Relaxed structures from a DFT study of these cases:
- a Si dangling bond (backed by three N) with added O near the interface of SiO2 on Si3N4
- a Si dangling bond (backed by three N) near the interface of SiO2 on Si3N4

They can include metastable forms and reference structures, such as a clean host or a free molecule. Learned potentials proposed many of the starting structures, and made any amorphous part.

A periodic cell (H10N81O76Si97, charge -1), relaxed in r2SCAN:
264
Lattice="11.3 0 0 0 11.3 0 0.0291 0.0511 25.4063" pbc="T T T"
O 6.307 10.141 0.131
Si 6.875 8.621 0.239
N 1.799 6.465 0.337
Si 3.217 9.727 0.304
O 10.509 10.584 0.306
O 9.005 5.898 0.36
N 10.722 7.857 0.416
Si 9.634 2.25 0.673
O 4.998 5.923 0.782
N 4.192 8.363 0.809
O 11.09 2.941 0.915
N 1.677 9.263 0.866
Si 1.158 2.009 1.045
Si 6.13 4.8 1.077
N 3.78 11.144 1.079
N 8.309 3.1 1.276
Si 3.481 3.825 1.317
Si 5.513 10.912 1.276
Si 10.014 6.612 1.408
N 6.269 1.042 1.601
O 2.564 2.529 1.653
N 5.093 3.512 1.713
N 9.262 0.863 1.805
N 6.635 7.963 1.823
Si 10.623 11.122 1.873
N 11.209 5.5 1.992
Si 1.531 6.126 1.961
Si 7.778 1.598 2.062
N 0.68 0.876 2.203
N 2.72 4.954 2.329
N 7.117 5.282 2.42
Si 5.037 8.413 2.375
Si 1.309 9.186 2.569
Si 5.521 2.157 2.717
Si 8.046 3.893 2.794
N 10.984 9.763 2.837
N 5.213 10.055 2.792
N 9.158 7.107 2.894
Si 3.761 11.018 2.881
Si 7.402 6.924 2.954
H 10.271 9.05 2.951
N 1.482 7.536 3.067
N 7.08 2.548 3.396
Si 10.985 4.61 3.452
H 3.623 6.893 3.475
N 2.389 10.177 3.5
N 4.311 1.265 3.624
N 0.885 3.416 3.729
N 9.497 3.838 3.726
N 4.414 7.482 3.686
Si 0.712 1.685 3.827
Si 2.39 4.236 3.85
H 9.729 1.858 4.101
N 10.467 1.257 4.433
Si 9.666 6.715 4.54
N 11.169 5.989 4.631
N 6.832 7.372 4.577
N 2.425 5.663 4.726
Si 1.351 6.914 4.727
N 1.966 1.13 4.892
N 3.438 3.517 4.991
Si 3.529 1.854 5.109
N 8.447 5.546 5.105
Si 1.902 10.701 5.097
H 7.399 2.459 5.201
Si 5.25 7.202 5.167
Si 9.033 4.007 5.455
N 0.337 10.387 5.66
Si 10.289 0.287 5.776
N 9.275 7.769 5.849
N 8.059 2.699 5.947
Si 7.794 6.835 5.925
Si 3.308 4.983 5.969
N 4.872 5.654 6.021
N 1.857 7.695 6.206
N 3.089 10.131 6.224
N 8.926 10.664 6.267
H 10.852 4.983 6.381
H 5.563 10.668 6.392
N 10.183 4.268 6.644
N 5.076 8.267 6.556
N 4.184 1.523 6.678
Si 3.365 8.51 6.797
Si 9.303 9.068 6.913
Si 4.298 11.119 6.963
N 10.755 0.837 7.295
N 2.274 5.163 7.37
Si 5.8 5.259 7.44
N 7.01 6.538 7.392
Si 0.371 10.62 7.374
Si 7.476 2.471 7.547
N 6.07 3.53 7.643
N 7.698 9.153 7.737
Si 7.987 10.885 7.747
Si 1.819 6.791 7.751
N 6.799 0.855 7.911
Si 6.347 8.116 7.877
N 10.769 9.277 7.952
N 1.645 0.192 8.14
Si 4.683 2.541 8.091
N 0.594 3.137 8.272
Si 10.259 3.785 8.255
N 3.173 7.676 8.316
Si 0.538 1.476 8.408
N 8.936 2.683 8.48
Si 1.955 4.055 8.637
N 4.23 10.833 8.687
N 3.273 3.083 8.875
N 4.909 5.535 8.855
N 0.59 6.956 8.946
Si 5.675 0.356 9.241
N 8.888 11.16 9.182
Si 0.228 8.599 9.328
Si 4.298 7.011 9.445
Si 2.607 10.952 9.437
N 5.611 8.145 9.467
Si 9.403 1.463 9.594
N 10.233 4.827 9.576
H 5.316 5.007 9.621
N 5.104 1.848 9.709
H 9.375 5.347 9.835
N 1.716 9.542 9.877
N 11.09 1.252 9.969
N 1.706 4.818 10.165
Si 0.229 5.729 10.209
N 6.482 10.63 10.298
Si 3.573 2.295 10.416
N 2.422 0.991 10.663
O 8.806 6.934 10.675
Si 8.07 11.156 10.677
N 10.925 8.699 10.915
Si 5.882 9.12 10.854
N 8.432 1.567 10.982
N 3.851 6.501 11.035
Si 0.656 0.858 11.372
Si 2.914 5.026 11.357
Si 1.173 9.213 11.476
Si 9.887 7.485 11.638
N 3.671 3.477 11.712
N 11.191 6.261 11.828
N 4.463 9.188 11.907
O 7.013 8.742 11.976
N 8.715 10.755 12.24
Si 3.756 7.651 12.318
N 0.961 10.689 12.286
N 2.044 8.032 12.432
Si 9.081 1.171 12.491
N 10.783 1.601 12.596
O 2.241 5.427 12.793
O 5.614 4.746 12.922
Si 1.137 6.623 12.925
Si 7.45 9.936 13.012
N 6.098 11.073 13.044
Si 4.54 3.544 13.245
N 9.575 8.134 13.24
Si 4.618 10.254 13.31
H 10.155 8.954 13.387
O 3.272 11.141 13.542
O 5.421 2.253 13.605
O 8.055 1.638 13.69
N 4.66 7.06 13.75
Si 1.706 10.758 13.807
Si 6.012 5.968 13.905
O 7.452 6.749 13.949
Si 6.518 1.15 13.966
Si 0.122 1.9 14.125
O 1.214 3.084 14.174
O 0.829 6.885 14.519
Si 8.444 7.945 14.488
O 0.918 0.58 14.635
O 3.618 3.752 14.616
O 1.519 9.449 14.708
N 7.593 9.45 14.663
N 4.859 9.555 14.9
O 10.283 2.221 15.209
Si 4.523 7.926 15.237
O 6.159 5.155 15.324
Si 2.264 3.293 15.402
Si 1.531 8.022 15.448
O 6.402 0.537 15.486
Si 6.305 10.19 15.626
O 3.053 7.636 15.832
O 9.172 7.781 15.933
O 2.449 1.875 16.234
O 5.63 7.412 16.339
O 1.539 4.353 16.455
Si 6.338 5.983 16.694
Si 10.263 2.003 16.8
O 10.514 5.78 16.815
O 0.826 8.229 16.887
O 8.769 1.551 17.152
Si 9.324 6.801 17.198
O 6.181 9.96 17.246
O 0.102 0.964 17.264
O 7.843 6.115 17.294
Si 1.71 0.898 17.353
Si 0.226 4.665 17.397
O 1.987 10.575 17.48
O 10.601 3.361 17.579
O 5.505 5.156 17.771
Si 1.23 9.253 18.087
O 4.709 2.801 18.36
Si 7.995 1.788 18.538
O 7.305 3.256 18.594
O 9.683 7.511 18.634
Si 5.853 10.772 18.609
O 4.397 0.168 18.749
O 6.854 0.706 18.717
O 2.28 1.579 18.718
Si 5.828 3.917 18.734
O 11.108 9.713 18.729
O 0.614 5.125 18.888
Si 3.846 1.651 19.112
O 2.103 8.404 19.195
Si 9.993 8.842 19.523
O 9.078 1.489 19.696
O 8.574 9.575 19.762
O 6.043 9.843 19.934
O 5.75 4.602 20.193
O 3.845 6.553 20.198
Si 0.748 4.977 20.488
Si 2.517 7.468 20.471
O 3.941 2.118 20.658
O 1.845 3.807 20.71
Si 7.385 9.839 20.847
O 1.328 6.439 20.937
O 10.616 8.734 21.035
Si 4.845 5.606 21.079
Si 8.987 0.985 21.229
O 10.661 4.547 21.275
Si 3.14 3.241 21.497
O 7.683 11.321 21.489
O 10.257 0.057 21.599
O 2.903 8.447 21.717
O 8.967 2.405 22.019
O 3.989 4.545 21.967
O 5.797 6.534 21.974
O 7.284 8.707 22.005
Si 10.85 9.945 22.12
Si 10.048 3.548 22.444
O 1.129 10.25 22.353
O 2.665 2.449 22.799
Si 6.817 7.401 22.871
O 11.289 2.671 22.975
Si 2.199 9.195 22.955
O 8.099 6.482 23.271
O 10.137 9.449 23.48
Si 1.409 2.925 23.666
O 9.337 4.324 23.682
O 1.451 4.608 23.735
O 1.281 8.135 23.78
O 3.677 6.543 23.994
O 3.227 9.821 24.055
Si 8.336 5.358 24.431
N 6.113 7.784 24.386
Si 2.54 5.498 24.569
H 9.536 1.818 24.707
O 1.503 1.862 24.889
O 6.92 4.764 25.006
Si 4.703 7.166 25.126
Si 9.966 9.261 25.074
O 3.358 4.232 25.172
O 8.445 8.881 25.334
Si 1.078 7.983 25.374

A periodic cell (H10N81O76Si97, charge +1), relaxed in r2SCAN:
264
Lattice="11.3 0 0 0 11.3 0 0.0291 0.0511 25.4063" pbc="T T T"
O 6.302 10.148 0.131
Si 6.871 8.628 0.235
N 1.796 6.475 0.328
Si 3.214 9.737 0.301
O 10.508 10.593 0.317
O 8.997 5.902 0.365
N 10.719 7.87 0.42
Si 9.632 2.255 0.675
O 4.989 5.931 0.786
N 4.186 8.37 0.807
O 11.084 2.95 0.934
N 1.673 9.273 0.866
Si 1.154 2.018 1.047
Si 6.122 4.808 1.072
N 3.775 11.153 1.084
N 8.3 3.099 1.275
Si 3.48 3.832 1.31
Si 5.509 10.918 1.275
Si 10.012 6.619 1.398
N 6.265 1.045 1.611
O 2.557 2.542 1.665
N 5.088 3.519 1.718
N 9.264 0.872 1.823
N 6.63 7.971 1.824
Si 1.531 6.134 1.947
Si 10.621 11.128 1.877
N 11.209 5.51 1.99
Si 7.775 1.598 2.065
N 0.679 0.885 2.213
N 2.721 4.967 2.327
N 7.109 5.287 2.424
Si 5.031 8.42 2.364
Si 1.303 9.193 2.562
Si 5.519 2.164 2.717
Si 8.036 3.897 2.783
N 5.207 10.058 2.796
Si 7.398 6.929 2.941
N 9.154 7.106 2.897
H 10.269 9.053 2.935
N 10.982 9.772 2.852
Si 3.758 11.021 2.876
N 1.48 7.543 3.064
N 7.078 2.553 3.406
Si 10.984 4.612 3.435
H 3.635 6.878 3.458
N 2.384 10.181 3.504
N 4.307 1.267 3.63
N 0.884 3.426 3.737
N 9.494 3.845 3.718
N 4.406 7.488 3.684
Si 0.71 1.697 3.82
Si 2.389 4.242 3.836
H 9.715 1.828 4.048
N 10.466 1.286 4.445
Si 9.663 6.711 4.529
N 11.168 5.991 4.637
N 6.834 7.37 4.582
N 2.423 5.666 4.727
Si 1.347 6.916 4.705
N 1.955 1.14 4.907
N 3.44 3.519 4.985
Si 3.525 1.857 5.098
N 8.452 5.538 5.128
Si 5.249 7.204 5.147
Si 1.892 10.712 5.082
H 7.412 2.445 5.196
Si 9.036 3.994 5.433
N 0.325 10.401 5.663
Si 10.278 0.308 5.768
N 9.27 7.769 5.848
Si 3.32 4.979 5.944
Si 7.791 6.829 5.922
N 8.065 2.69 5.954
N 4.875 5.661 6.022
N 1.861 7.697 6.202
N 3.071 10.14 6.234
H 10.896 4.929 6.321
N 8.915 10.681 6.272
H 5.556 10.668 6.42
N 10.208 4.243 6.616
N 5.07 8.269 6.555
N 4.174 1.528 6.688
Si 3.362 8.523 6.784
Si 9.284 9.08 6.877
Si 4.282 11.125 6.963
N 10.741 0.848 7.306
N 2.287 5.16 7.367
Si 5.798 5.262 7.431
N 7.011 6.545 7.406
Si 0.362 10.638 7.36
Si 7.471 2.478 7.542
N 6.068 3.534 7.654
Si 1.848 6.789 7.714
Si 6.333 8.128 7.848
N 7.7 9.156 7.755
Si 7.985 10.891 7.751
N 6.8 0.859 7.925
N 10.753 9.292 7.946
Si 4.682 2.538 8.087
N 1.63 0.19 8.157
Si 10.262 3.769 8.212
N 0.597 3.143 8.285
N 3.169 7.688 8.326
Si 0.532 1.478 8.412
N 8.931 2.707 8.506
Si 1.973 4.046 8.614
N 4.217 10.828 8.7
N 3.274 3.074 8.893
N 4.903 5.53 8.852
N 0.592 6.965 8.924
Si 5.665 0.359 9.238
N 8.881 11.165 9.198
Si 0.235 8.612 9.271
Si 4.301 7.006 9.436
Si 2.602 10.957 9.437
N 5.622 8.134 9.471
Si 9.405 1.466 9.599
N 10.227 4.855 9.554
H 5.284 4.976 9.611
N 5.105 1.846 9.717
N 1.674 9.53 9.876
N 11.09 1.262 9.98
H 9.357 4.907 10.061
Si 0.264 5.73 10.102
N 1.715 4.835 10.152
N 6.468 10.639 10.309
Si 3.579 2.281 10.425
N 2.419 0.973 10.686
Si 8.05 11.182 10.682
Si 5.869 9.129 10.843
N 10.851 8.683 10.871
N 8.438 1.579 10.997
N 3.863 6.484 11.039
Si 2.936 5.007 11.34
Si 0.651 0.856 11.382
Si 1.177 9.204 11.469
N 3.682 3.476 11.712
N 11.18 6.226 11.829
O 7.065 8.732 11.932
N 4.461 9.168 11.923
O 9.654 6.13 11.956
Si 10.06 7.724 11.971
N 8.697 10.75 12.245
Si 3.78 7.622 12.32
N 0.938 10.649 12.291
N 1.994 7.945 12.37
Si 9.08 1.17 12.508
N 10.787 1.578 12.612
O 2.218 5.366 12.782
O 5.626 4.765 12.931
Si 1.194 6.572 13.035
Si 7.406 9.961 13.013
N 6.067 11.078 13.036
Si 4.545 3.56 13.259
Si 4.596 10.254 13.327
N 9.689 8.339 13.463
O 3.249 11.142 13.525
O 5.422 2.263 13.589
H 10.048 9.282 13.586
O 8.045 1.621 13.7
N 4.662 7.054 13.763
Si 1.698 10.736 13.821
Si 6.046 5.982 13.919
O 7.49 6.815 13.907
Si 6.501 1.157 13.973
Si 0.122 1.874 14.152
O 1.234 3.038 14.167
O 3.615 3.765 14.619
O 0.852 6.843 14.583
Si 8.403 8.001 14.606
O 0.884 0.525 14.653
O 1.567 9.378 14.656
N 7.553 9.486 14.67
N 4.833 9.552 14.907
O 10.274 2.215 15.21
O 6.258 5.173 15.315
Si 4.529 7.919 15.262
Si 2.263 3.28 15.418
O 6.353 0.551 15.485
Si 1.553 8.016 15.511
Si 6.255 10.216 15.663
O 3.068 7.602 15.865
O 9.105 7.801 16.031
O 2.441 1.86 16.233
O 5.669 7.405 16.32
O 1.512 4.348 16.436
Si 6.356 5.968 16.722
Si 10.238 2.01 16.812
O 10.514 5.807 16.824
O 0.813 8.256 16.904
O 8.744 1.552 17.145
O 0.089 0.985 17.267
Si 9.316 6.789 17.283
O 6.132 9.962 17.261
Si 1.695 0.907 17.378
Si 0.213 4.67 17.408
O 7.84 6.094 17.364
O 1.967 10.583 17.479
O 10.562 3.384 17.563
O 5.464 5.127 17.726
Si 1.214 9.275 18.125
O 4.681 2.793 18.356
Si 7.971 1.792 18.539
O 7.276 3.257 18.575
Si 5.824 10.777 18.644
O 6.829 0.706 18.699
O 2.26 1.592 18.734
Si 5.797 3.911 18.729
O 9.695 7.499 18.696
O 11.083 9.724 18.738
O 4.367 0.165 18.772
O 0.617 5.116 18.89
Si 3.828 1.655 19.136
O 2.096 8.418 19.201
Si 9.986 8.855 19.566
O 9.057 1.496 19.689
O 8.559 9.574 19.774
O 6.032 9.844 19.953
O 5.732 4.627 20.166
O 3.836 6.569 20.202
Si 0.748 4.983 20.5
Si 2.511 7.48 20.485
O 3.941 2.128 20.672
O 1.853 3.821 20.717
O 1.316 6.454 20.932
Si 7.377 9.849 20.868
Si 4.84 5.621 21.081
O 10.625 8.757 21.061
Si 8.975 1.002 21.231
O 10.659 4.555 21.277
Si 3.142 3.254 21.513
O 7.673 11.337 21.489
O 10.249 0.077 21.594
O 2.893 8.47 21.718
O 8.957 2.424 22.01
O 3.998 4.555 21.974
O 5.802 6.546 21.965
O 7.285 8.72 22.023
Si 10.849 9.979 22.138
Si 10.044 3.557 22.446
O 1.128 10.286 22.367
O 2.664 2.458 22.809
Si 6.817 7.405 22.875
O 11.282 2.674 22.974
Si 2.193 9.22 22.959
O 8.098 6.487 23.273
O 10.127 9.48 23.491
Si 1.4 2.93 23.667
O 9.338 4.327 23.692
O 1.443 4.615 23.732
O 1.273 8.157 23.777
O 3.673 6.55 23.989
O 3.227 9.836 24.057
Si 8.332 5.362 24.43
N 6.111 7.786 24.389
Si 2.536 5.504 24.559
H 9.543 1.813 24.712
O 1.493 1.871 24.894
O 6.915 4.77 25.009
Si 4.698 7.171 25.123
Si 9.96 9.275 25.079
O 3.352 4.238 25.169
O 8.443 8.888 25.349
Si 1.074 7.995 25.368

A periodic cell (H10N81O76Si97, net moment 1 μB), relaxed in r2SCAN:
264
Lattice="11.3 0 0 0 11.3 0 0.0291 0.0511 25.4063" pbc="T T T"
O 6.305 10.141 0.134
Si 6.876 8.622 0.237
N 1.799 6.468 0.333
Si 3.214 9.729 0.301
O 10.513 10.584 0.306
O 8.996 5.9 0.371
N 10.721 7.861 0.422
Si 9.636 2.246 0.665
O 4.994 5.93 0.792
N 4.191 8.366 0.811
O 11.086 2.944 0.923
N 1.675 9.265 0.867
Si 1.156 2.013 1.043
Si 6.122 4.804 1.077
N 3.776 11.145 1.083
N 8.306 3.091 1.265
Si 3.48 3.827 1.315
Si 5.508 10.91 1.274
Si 10.015 6.614 1.406
N 6.263 1.04 1.601
O 2.558 2.536 1.662
N 5.09 3.515 1.719
N 9.265 0.862 1.811
N 6.637 7.966 1.83
Si 10.625 11.12 1.868
N 11.211 5.507 1.993
Si 1.535 6.131 1.954
Si 7.775 1.589 2.052
N 0.677 0.881 2.206
N 2.722 4.96 2.329
N 7.114 5.278 2.427
Si 5.035 8.414 2.371
Si 1.308 9.189 2.566
Si 5.521 2.156 2.716
Si 8.041 3.884 2.772
N 10.984 9.767 2.844
N 5.21 10.054 2.796
Si 7.403 6.92 2.945
N 9.157 7.093 2.912
H 10.271 9.052 2.942
Si 3.759 11.018 2.88
N 1.484 7.54 3.066
N 7.085 2.543 3.394
Si 10.986 4.619 3.445
H 3.648 6.869 3.467
N 2.386 10.18 3.503
N 4.31 1.265 3.628
N 0.88 3.426 3.736
N 9.488 3.856 3.718
N 4.422 7.477 3.688
Si 0.709 1.693 3.821
Si 2.389 4.241 3.845
H 9.702 1.787 4.028
N 10.465 1.279 4.441
N 11.175 5.992 4.641
Si 9.677 6.726 4.554
N 6.846 7.324 4.591
N 2.429 5.668 4.726
Si 1.357 6.92 4.717
N 1.958 1.138 4.896
N 3.435 3.519 4.991
Si 3.526 1.856 5.105
Si 1.896 10.709 5.091
H 7.396 2.441 5.198
N 8.491 5.54 5.192
Si 5.25 7.186 5.167
Si 9.039 3.965 5.432
N 0.331 10.399 5.664
Si 10.284 0.299 5.772
N 9.274 7.785 5.858
N 8.052 2.685 5.95
Si 3.307 4.981 5.964
N 4.868 5.655 6.032
Si 7.803 6.842 5.957
N 1.857 7.703 6.2
N 3.08 10.141 6.229
H 10.918 4.902 6.327
N 8.919 10.681 6.274
H 5.556 10.666 6.414
N 10.223 4.219 6.616
N 5.076 8.265 6.551
N 4.178 1.529 6.68
Si 3.362 8.52 6.789
Si 9.3 9.088 6.915
Si 4.288 11.127 6.97
N 10.751 0.86 7.291
N 2.262 5.168 7.364
N 7.005 6.547 7.415
Si 0.37 10.638 7.371
Si 7.457 2.478 7.549
Si 5.792 5.265 7.452
N 6.059 3.537 7.646
Si 1.817 6.803 7.737
N 7.696 9.164 7.745
Si 7.98 10.898 7.753
N 6.791 0.865 7.918
Si 6.341 8.13 7.883
N 10.763 9.3 7.956
N 1.636 0.21 8.149
Si 4.668 2.546 8.09
N 0.564 3.165 8.294
Si 10.232 3.803 8.258
N 3.171 7.685 8.313
Si 0.525 1.486 8.413
N 8.917 2.712 8.491
Si 1.956 4.077 8.639
N 4.218 10.842 8.695
N 3.252 3.082 8.875
N 4.895 5.538 8.863
N 0.585 6.97 8.934
Si 5.662 0.367 9.247
N 8.882 11.181 9.189
Si 0.229 8.616 9.319
Si 2.599 10.967 9.443
Si 4.292 7.019 9.451
N 5.605 8.153 9.471
Si 9.39 1.483 9.604
N 10.216 4.867 9.57
H 5.294 5.007 9.631
N 5.091 1.859 9.71
H 9.335 5.278 9.906
N 1.703 9.55 9.876
N 11.082 1.281 9.972
N 1.697 4.833 10.165
Si 0.236 5.758 10.199
N 6.474 10.642 10.297
Si 3.562 2.303 10.424
N 2.41 1 10.671
Si 8.058 11.174 10.686
O 8.771 6.93 10.752
N 10.913 8.698 10.907
Si 5.87 9.134 10.859
N 8.423 1.584 10.991
N 3.84 6.508 11.037
Si 0.645 0.87 11.385
Si 2.911 5.032 11.363
Si 1.169 9.22 11.479
N 3.661 3.485 11.712
Si 9.898 7.513 11.683
N 11.179 6.278 11.819
N 4.455 9.194 11.91
O 7.019 8.753 11.963
N 8.706 10.765 12.242
Si 3.754 7.656 12.324
N 0.947 10.692 12.284
N 2.032 8.03 12.422
Si 9.073 1.182 12.503
N 10.777 1.612 12.599
O 2.22 5.426 12.791
O 5.601 4.755 12.921
Si 1.132 6.627 12.936
Si 7.437 9.948 13.017
N 6.087 11.081 13.041
Si 4.531 3.552 13.255
N 9.576 8.153 13.262
Si 4.608 10.262 13.319
H 10.148 8.978 13.42
O 3.259 11.146 13.534
O 5.411 2.258 13.6
O 8.043 1.645 13.695
N 4.651 7.066 13.751
Si 1.696 10.762 13.812
Si 6.006 5.974 13.908
O 7.446 6.761 13.933
Si 6.506 1.157 13.972
Si 0.114 1.908 14.136
O 1.208 3.088 14.177
O 0.816 6.891 14.519
Si 8.427 7.952 14.504
O 0.903 0.58 14.634
O 3.607 3.76 14.618
O 1.511 9.443 14.695
N 7.58 9.457 14.664
N 4.848 9.56 14.902
O 10.268 2.224 15.21
Si 4.513 7.931 15.243
O 6.162 5.162 15.321
Si 2.254 3.297 15.412
O 6.387 0.541 15.486
Si 1.52 8.027 15.458
Si 6.291 10.196 15.638
O 3.042 7.635 15.829
O 9.158 7.783 15.939
O 2.439 1.875 16.233
O 5.626 7.414 16.334
O 1.528 4.358 16.457
Si 6.331 5.984 16.7
Si 10.25 2.007 16.805
O 10.508 5.788 16.817
O 0.813 8.239 16.889
O 8.758 1.551 17.155
Si 9.316 6.803 17.209
O 0.093 0.971 17.261
O 7.835 6.119 17.299
O 6.167 9.962 17.251
Si 1.7 0.902 17.36
Si 0.215 4.67 17.404
O 1.978 10.579 17.477
O 10.587 3.368 17.577
O 5.49 5.155 17.765
Si 1.22 9.261 18.094
O 4.698 2.801 18.358
Si 7.983 1.792 18.542
O 7.293 3.259 18.589
O 9.675 7.517 18.639
Si 5.841 10.775 18.619
O 6.842 0.708 18.718
O 2.271 1.585 18.721
Si 5.816 3.918 18.733
O 11.098 9.721 18.732
O 4.385 0.169 18.753
O 0.603 5.127 18.894
Si 3.838 1.654 19.115
O 2.095 8.408 19.194
Si 9.985 8.85 19.529
O 9.066 1.496 19.7
O 8.565 9.581 19.768
O 6.035 9.844 19.941
O 5.74 4.607 20.189
O 3.841 6.561 20.201
Si 0.742 4.981 20.495
Si 2.511 7.473 20.472
O 3.937 2.123 20.66
O 1.838 3.811 20.716
O 1.323 6.445 20.94
Si 7.377 9.845 20.854
O 10.612 8.741 21.038
Si 4.839 5.61 21.08
Si 8.976 0.991 21.234
O 10.656 4.553 21.285
Si 3.136 3.246 21.498
O 7.674 11.327 21.495
O 10.247 0.065 21.604
O 2.896 8.456 21.716
O 8.958 2.411 22.025
O 3.983 4.55 21.971
O 5.796 6.533 21.977
O 7.281 8.711 22.012
Si 10.843 9.954 22.121
Si 10.042 3.551 22.448
O 1.121 10.261 22.36
O 2.663 2.451 22.801
Si 6.816 7.401 22.87
O 11.281 2.671 22.981
Si 2.192 9.203 22.953
O 8.098 6.485 23.277
O 10.13 9.451 23.481
Si 1.404 2.924 23.663
O 9.336 4.322 23.697
O 1.447 4.607 23.739
O 1.276 8.141 23.78
O 3.677 6.545 23.994
O 3.223 9.823 24.056
Si 8.333 5.36 24.433
N 6.115 7.782 24.39
Si 2.54 5.498 24.563
H 9.545 1.803 24.703
O 1.501 1.865 24.891
O 6.916 4.768 25.014
Si 4.702 7.168 25.125
Si 9.965 9.264 25.071
O 3.361 4.236 25.173
Si 1.076 7.986 25.371
O 8.447 8.885 25.352
